Relaxed structures from a DFT study of SiH3 adsorbed on Ni/Si-terminated NiSi(111) precovered with 2.6 Si per nm²

They can include metastable forms and reference structures, such as a clean host or a free molecule. Learned potentials proposed many of the starting structures, and made any amorphous part.

A slab (H3Ni42Si52), relaxed in rev-vdW-DF2 with the first 51 atoms held:
97
Lattice="12.2077 0 0 -3.6401 9.4845 0 0 0 25" pbc="T T F"
Si 10.925 0.632 6
Si 5.643 3.794 6
Si 0.36 6.955 6
Ni 10.224 2.833 6.214
Ni 4.942 5.995 6.214
Ni -0.341 9.156 6.214
Si 5.426 0.475 6.349
Si 0.144 3.637 6.349
Si 7.069 6.798 6.349
Si 1.746 1.488 6.425
Si 8.671 4.65 6.425
Si 3.389 7.811 6.425
Ni 3.874 2.291 6.56
Ni -1.409 5.453 6.56
Ni 5.516 8.614 6.56
Si 8.455 1.331 6.774
Si 3.172 4.492 6.774
Si -2.11 7.654 6.774
Ni 6.365 2.25 7.511
Ni 1.083 5.412 7.511
Ni 8.008 8.573 7.511
Ni -0.119 1.743 7.78
Ni 6.806 4.905 7.78
Ni 1.523 8.066 7.78
Si 9.998 2.662 8.517
Si 4.716 5.824 8.517
Si -0.567 8.985 8.517
Ni 2.372 1.702 8.731
Ni 9.297 4.863 8.731
Ni 4.015 8.025 8.731
Si 6.102 0.357 8.942
Si 4.499 2.505 8.866
Si 0.82 3.518 8.942
Si -0.783 5.667 8.866
Si 7.745 6.68 8.942
Si 6.142 8.828 8.866
Ni 8.229 1.16 9.077
Ni 2.947 4.321 9.077
Ni -2.336 7.483 9.077
Si 0.603 0.2 9.291
Si 7.528 3.361 9.291
Si 2.246 6.522 9.291
Ni 10.721 1.119 10.028
Ni 5.438 4.28 10.028
Ni 0.156 7.441 10.028
Ni 4.236 0.612 10.296
Ni -1.046 3.773 10.296
Ni 5.879 6.934 10.296
Si 2.147 1.531 11.033
Si 9.072 4.692 11.033
Si 3.789 7.854 11.033
Ni 6.737 0.571 11.235
Ni 1.465 3.72 11.199
Ni 8.371 6.892 11.23
Si 8.87 1.359 11.432
Si 3.589 4.518 11.44
Si -0.1 5.534 11.448
Si -1.713 7.649 11.4
Si 6.833 8.711 11.444
Si 5.165 2.375 11.474
Ni 0.39 0.04 11.632
Ni 7.303 3.182 11.608
Ni 2.026 6.339 11.604
Si -0.322 2.237 11.788
Si 6.609 5.393 11.798
Si 1.358 8.551 11.787
Ni -0.742 9.414 12.443
Ni 9.78 3.157 12.561
Ni 4.496 6.319 12.561
Ni -1.967 5.735 12.823
Ni 4.972 8.885 12.811
Ni 3.307 2.561 12.886
Si 1.23 3.541 13.479
Si 6.538 0.348 13.566
Si 8.192 6.667 13.556
Ni 5.706 2.465 13.746
Ni 0.422 5.654 13.734
Ni 7.383 8.804 13.727
Si 9.604 1.193 14.026
Ni -0.427 1.833 13.994
Si 7.871 2.918 13.994
Si 4.307 4.369 14.033
Ni 6.485 4.985 13.999
Si 2.587 6.104 14.003
Si -0.977 7.55 14.004
Ni 1.198 8.144 13.99
Si -2.652 9.293 14.014
Si 4.125 0.836 14.311
Si 5.844 7.201 14.336
Si -1.096 4.037 14.36
Si 1.977 1.781 14.921
Si 8.93 4.847 14.903
Si 3.672 8.023 14.902
Si 2.025 2.822 17.034
H 1.115 4.006 17.08
H 3.429 3.247 17.322
H 1.593 1.814 18.047

A slab (H3Ni42Si52), relaxed in rev-vdW-DF2 with the first 51 atoms held:
97
Lattice="12.2077 0 0 -3.6401 9.4845 0 0 0 25" pbc="T T F"
Si 10.925 0.632 6
Si 5.643 3.794 6
Si 0.36 6.955 6
Ni 10.224 2.833 6.214
Ni 4.942 5.995 6.214
Ni -0.341 9.156 6.214
Si 5.426 0.475 6.349
Si 0.144 3.637 6.349
Si 7.069 6.798 6.349
Si 1.746 1.488 6.425
Si 8.671 4.65 6.425
Si 3.389 7.811 6.425
Ni 3.874 2.291 6.56
Ni -1.409 5.453 6.56
Ni 5.516 8.614 6.56
Si 8.455 1.331 6.774
Si 3.172 4.492 6.774
Si -2.11 7.654 6.774
Ni 6.365 2.25 7.511
Ni 1.083 5.412 7.511
Ni 8.008 8.573 7.511
Ni -0.119 1.743 7.78
Ni 6.806 4.905 7.78
Ni 1.523 8.066 7.78
Si 9.998 2.662 8.517
Si 4.716 5.824 8.517
Si -0.567 8.985 8.517
Ni 2.372 1.702 8.731
Ni 9.297 4.863 8.731
Ni 4.015 8.025 8.731
Si 6.102 0.357 8.942
Si 4.499 2.505 8.866
Si 0.82 3.518 8.942
Si -0.783 5.667 8.866
Si 7.745 6.68 8.942
Si 6.142 8.828 8.866
Ni 8.229 1.16 9.077
Ni 2.947 4.321 9.077
Ni -2.336 7.483 9.077
Si 0.603 0.2 9.291
Si 7.528 3.361 9.291
Si 2.246 6.522 9.291
Ni 10.721 1.119 10.028
Ni 5.438 4.28 10.028
Ni 0.156 7.441 10.028
Ni 4.236 0.612 10.296
Ni -1.046 3.773 10.296
Ni 5.879 6.934 10.296
Si 2.147 1.531 11.033
Si 9.072 4.692 11.033
Si 3.789 7.854 11.033
Ni 6.747 0.559 11.199
Ni 1.446 3.73 11.229
Ni 8.38 6.894 11.235
Si 8.872 1.356 11.44
Si 5.183 2.373 11.448
Si 3.57 4.488 11.4
Si -0.092 5.55 11.444
Si -1.695 7.682 11.432
Si 6.808 8.698 11.474
Ni 0.378 0.021 11.608
Ni 7.309 3.177 11.603
Ni 2.033 6.363 11.632
Si -0.316 2.231 11.798
Si 6.64 5.39 11.787
Si 1.321 8.56 11.788
Ni 4.541 6.252 12.443
Ni 9.779 3.157 12.561
Ni -0.785 9.48 12.562
Ni 3.315 2.574 12.823
Ni -1.953 5.724 12.811
Ni 4.949 8.884 12.885
Si 6.513 0.38 13.478
Si 1.266 3.505 13.556
Si 8.181 6.671 13.566
Ni 5.705 2.493 13.733
Ni 0.458 5.642 13.727
Ni 7.349 8.788 13.746
Si 9.589 1.208 14.034
Ni -0.441 1.824 14
Si 7.87 2.942 14.003
Si 4.306 4.388 14.004
Ni 6.481 4.982 13.99
Si 2.631 6.133 14.014
Si -0.96 7.516 14.025
Ni 1.216 8.157 13.995
Si -2.694 9.242 13.994
Si -1.081 4.04 14.336
Si 5.768 7.159 14.31
Si 4.187 0.876 14.36
Si 2.005 1.686 14.903
Si 8.955 4.862 14.902
Si 3.62 8.104 14.92
Si 3.672 9.154 17.03
H 6.436 0.879 17.058
H 8.724 0.055 17.332
H 3.198 8.164 18.043

A slab (H3Ni42Si52), relaxed in rev-vdW-DF2 with the first 51 atoms held:
97
Lattice="12.2077 0 0 -3.6401 9.4845 0 0 0 25" pbc="T T F"
Si 10.925 0.632 6
Si 5.643 3.794 6
Si 0.36 6.955 6
Ni 10.224 2.833 6.214
Ni 4.942 5.995 6.214
Ni -0.341 9.156 6.214
Si 5.426 0.475 6.349
Si 0.144 3.637 6.349
Si 7.069 6.798 6.349
Si 1.746 1.488 6.425
Si 8.671 4.65 6.425
Si 3.389 7.811 6.425
Ni 3.874 2.291 6.56
Ni -1.409 5.453 6.56
Ni 5.516 8.614 6.56
Si 8.455 1.331 6.774
Si 3.172 4.492 6.774
Si -2.11 7.654 6.774
Ni 6.365 2.25 7.511
Ni 1.083 5.412 7.511
Ni 8.008 8.573 7.511
Ni -0.119 1.743 7.78
Ni 6.806 4.905 7.78
Ni 1.523 8.066 7.78
Si 9.998 2.662 8.517
Si 4.716 5.824 8.517
Si -0.567 8.985 8.517
Ni 2.372 1.702 8.731
Ni 9.297 4.863 8.731
Ni 4.015 8.025 8.731
Si 6.102 0.357 8.942
Si 4.499 2.505 8.866
Si 0.82 3.518 8.942
Si -0.783 5.667 8.866
Si 7.745 6.68 8.942
Si 6.142 8.828 8.866
Ni 8.229 1.16 9.077
Ni 2.947 4.321 9.077
Ni -2.336 7.483 9.077
Si 0.603 0.2 9.291
Si 7.528 3.361 9.291
Si 2.246 6.522 9.291
Ni 10.721 1.119 10.028
Ni 5.438 4.28 10.028
Ni 0.156 7.441 10.028
Ni 4.236 0.612 10.296
Ni -1.046 3.773 10.296
Ni 5.879 6.934 10.296
Si 2.147 1.531 11.033
Si 9.072 4.692 11.033
Si 3.789 7.854 11.033
Ni 1.457 3.724 11.212
Ni 8.373 6.894 11.228
Ni 6.717 0.558 11.265
Si 8.862 1.354 11.428
Si 5.177 2.383 11.439
Si 3.589 4.524 11.413
Si -1.707 7.682 11.361
Si 6.828 8.709 11.444
Si -0.093 5.541 11.468
Ni 0.386 0.031 11.612
Ni 7.308 3.181 11.607
Ni 2.021 6.335 11.61
Si -0.302 2.241 11.806
Si 6.625 5.392 11.793
Si 1.327 8.539 11.867
Ni 9.793 3.147 12.536
Ni 4.53 6.319 12.519
Ni -0.761 9.461 12.527
Ni 3.295 2.595 12.787
Ni -1.974 5.716 12.81
Ni 4.958 8.893 12.809
Si 6.531 0.367 13.608
Si 1.259 3.559 13.562
Si 8.195 6.698 13.568
Ni 5.713 2.507 13.722
Ni 7.367 8.838 13.718
Si -1.131 7.569 13.841
Ni 0.429 5.718 13.852
Si 2.639 6.146 13.931
Si 9.575 1.215 14.021
Ni -0.477 1.898 14.025
Si 7.881 2.966 13.984
Si 4.294 4.377 14.019
Ni 6.475 5.009 13.999
Si -2.7 9.418 14.007
Ni 1.04 8.267 14.178
Si 4.088 1.028 14.31
Si 5.852 7.221 14.32
Si -1.134 4.082 14.372
Si 3.698 8.039 14.929
Si 8.891 4.894 14.957
Si 1.947 1.844 15.068
Si 0.522 6.665 15.936
H 0.956 8.233 15.868
H -0.747 6.787 16.723
H 1.607 6.165 16.842

A slab (H3Ni42Si52), relaxed in rev-vdW-DF2 with the first 51 atoms held:
97
Lattice="12.2077 0 0 -3.6401 9.4845 0 0 0 25" pbc="T T F"
Si 10.925 0.632 6
Si 5.643 3.794 6
Si 0.36 6.955 6
Ni 10.224 2.833 6.214
Ni 4.942 5.995 6.214
Ni -0.341 9.156 6.214
Si 5.426 0.475 6.349
Si 0.144 3.637 6.349
Si 7.069 6.798 6.349
Si 1.746 1.488 6.425
Si 8.671 4.65 6.425
Si 3.389 7.811 6.425
Ni 3.874 2.291 6.56
Ni -1.409 5.453 6.56
Ni 5.516 8.614 6.56
Si 8.455 1.331 6.774
Si 3.172 4.492 6.774
Si -2.11 7.654 6.774
Ni 6.365 2.25 7.511
Ni 1.083 5.412 7.511
Ni 8.008 8.573 7.511
Ni -0.119 1.743 7.78
Ni 6.806 4.905 7.78
Ni 1.523 8.066 7.78
Si 9.998 2.662 8.517
Si 4.716 5.824 8.517
Si -0.567 8.985 8.517
Ni 2.372 1.702 8.731
Ni 9.297 4.863 8.731
Ni 4.015 8.025 8.731
Si 6.102 0.357 8.942
Si 4.499 2.505 8.866
Si 0.82 3.518 8.942
Si -0.783 5.667 8.866
Si 7.745 6.68 8.942
Si 6.142 8.828 8.866
Ni 8.229 1.16 9.077
Ni 2.947 4.321 9.077
Ni -2.336 7.483 9.077
Si 0.603 0.2 9.291
Si 7.528 3.361 9.291
Si 2.246 6.522 9.291
Ni 10.721 1.119 10.028
Ni 5.438 4.28 10.028
Ni 0.156 7.441 10.028
Ni 4.236 0.612 10.296
Ni -1.046 3.773 10.296
Ni 5.879 6.934 10.296
Si 2.147 1.531 11.033
Si 9.072 4.692 11.033
Si 3.789 7.854 11.033
Ni 1.457 3.733 11.242
Ni 8.379 6.889 11.231
Ni 6.718 0.554 11.258
Si 8.86 1.35 11.425
Si 5.192 2.385 11.429
Si 3.599 4.526 11.422
Si -0.1 5.548 11.408
Si -1.711 7.688 11.37
Si 6.82 8.702 11.445
Ni 0.373 0.027 11.589
Ni 7.318 3.187 11.608
Ni 2.038 6.334 11.578
Si -0.303 2.235 11.797
Si 6.618 5.395 11.801
Si 1.321 8.535 11.881
Ni 9.8 3.142 12.524
Ni 4.514 6.326 12.546
Ni -0.788 9.441 12.553
Ni 3.316 2.582 12.785
Ni -1.959 5.742 12.811
Ni 4.962 8.897 12.815
Si 6.57 0.382 13.602
Si 1.276 3.508 13.584
Ni 0.46 5.636 13.644
Si 8.223 6.706 13.574
Ni 5.734 2.514 13.71
Ni 7.353 8.827 13.722
Si -2.714 9.38 13.937
Si 9.573 1.218 14.031
Ni -0.47 1.862 14.004
Si 7.902 2.989 13.993
Si 4.319 4.375 14.026
Ni 6.497 5.012 14.011
Si 2.614 6.111 13.956
Si -1.091 7.515 14.004
Ni 1.143 8.219 14.186
Si 4.15 0.984 14.268
Si -1.11 4.068 14.313
Si 5.856 7.207 14.333
Si 3.696 8.017 14.899
Si 1.997 1.762 15.02
Si 8.937 4.911 14.973
H 1.263 8.092 15.953
Si -0.217 7.603 16.18
H -0.052 6.282 16.85
H -0.777 8.635 17.102

A slab (H3Ni42Si52), relaxed in rev-vdW-DF2 with the first 51 atoms held:
97
Lattice="12.2077 0 0 -3.6401 9.4845 0 0 0 25" pbc="T T F"
Si 10.925 0.632 6
Si 5.643 3.794 6
Si 0.36 6.955 6
Ni 10.224 2.833 6.214
Ni 4.942 5.995 6.214
Ni -0.341 9.156 6.214
Si 5.426 0.475 6.349
Si 0.144 3.637 6.349
Si 7.069 6.798 6.349
Si 1.746 1.488 6.425
Si 8.671 4.65 6.425
Si 3.389 7.811 6.425
Ni 3.874 2.291 6.56
Ni -1.409 5.453 6.56
Ni 5.516 8.614 6.56
Si 8.455 1.331 6.774
Si 3.172 4.492 6.774
Si -2.11 7.654 6.774
Ni 6.365 2.25 7.511
Ni 1.083 5.412 7.511
Ni 8.008 8.573 7.511
Ni -0.119 1.743 7.78
Ni 6.806 4.905 7.78
Ni 1.523 8.066 7.78
Si 9.998 2.662 8.517
Si 4.716 5.824 8.517
Si -0.567 8.985 8.517
Ni 2.372 1.702 8.731
Ni 9.297 4.863 8.731
Ni 4.015 8.025 8.731
Si 6.102 0.357 8.942
Si 4.499 2.505 8.866
Si 0.82 3.518 8.942
Si -0.783 5.667 8.866
Si 7.745 6.68 8.942
Si 6.142 8.828 8.866
Ni 8.229 1.16 9.077
Ni 2.947 4.321 9.077
Ni -2.336 7.483 9.077
Si 0.603 0.2 9.291
Si 7.528 3.361 9.291
Si 2.246 6.522 9.291
Ni 10.721 1.119 10.028
Ni 5.438 4.28 10.028
Ni 0.156 7.441 10.028
Ni 4.236 0.612 10.296
Ni -1.046 3.773 10.296
Ni 5.879 6.934 10.296
Si 2.147 1.531 11.033
Si 9.072 4.692 11.033
Si 3.789 7.854 11.033
Ni 6.738 0.559 11.212
Ni 1.456 3.729 11.233
Ni 8.376 6.886 11.233
Si 8.867 1.343 11.423
Si 3.589 4.509 11.417
Si -0.101 5.542 11.444
Si -1.699 7.669 11.424
Si 6.823 8.702 11.445
Si 5.181 2.375 11.482
Ni 0.381 0.019 11.599
Ni 7.295 3.17 11.633
Ni 2.028 6.34 11.604
Si -0.299 2.229 11.791
Si 6.616 5.39 11.797
Si 1.329 8.55 11.795
Ni 9.809 3.137 12.505
Ni 4.509 6.306 12.534
Ni -0.781 9.461 12.52
Ni 3.325 2.561 12.841
Ni -1.971 5.726 12.815
Ni 4.957 8.888 12.813
Si 6.53 0.346 13.524
Si 1.258 3.516 13.571
Si 8.185 6.685 13.572
Ni 0.434 5.649 13.721
Ni 7.357 8.816 13.723
Ni 5.73 2.489 13.907
Si 9.574 1.211 14.028
Ni -0.457 1.842 13.995
Si 7.916 2.993 13.965
Si 4.279 4.388 13.98
Ni 6.458 5.032 14.006
Si 2.592 6.146 13.996
Si -0.983 7.53 14.025
Ni 1.189 8.175 14.011
Si -2.686 9.287 13.978
Si 4.13 0.867 14.345
Si -1.122 4.049 14.319
Si 5.801 7.234 14.343
Si 3.627 8.072 14.947
Si 1.971 1.725 14.969
Si 8.93 4.903 14.969
Si 5.819 2.461 16.239
H 6.064 1.07 16.755
H 6.933 3.305 16.79
H 4.558 2.977 16.865
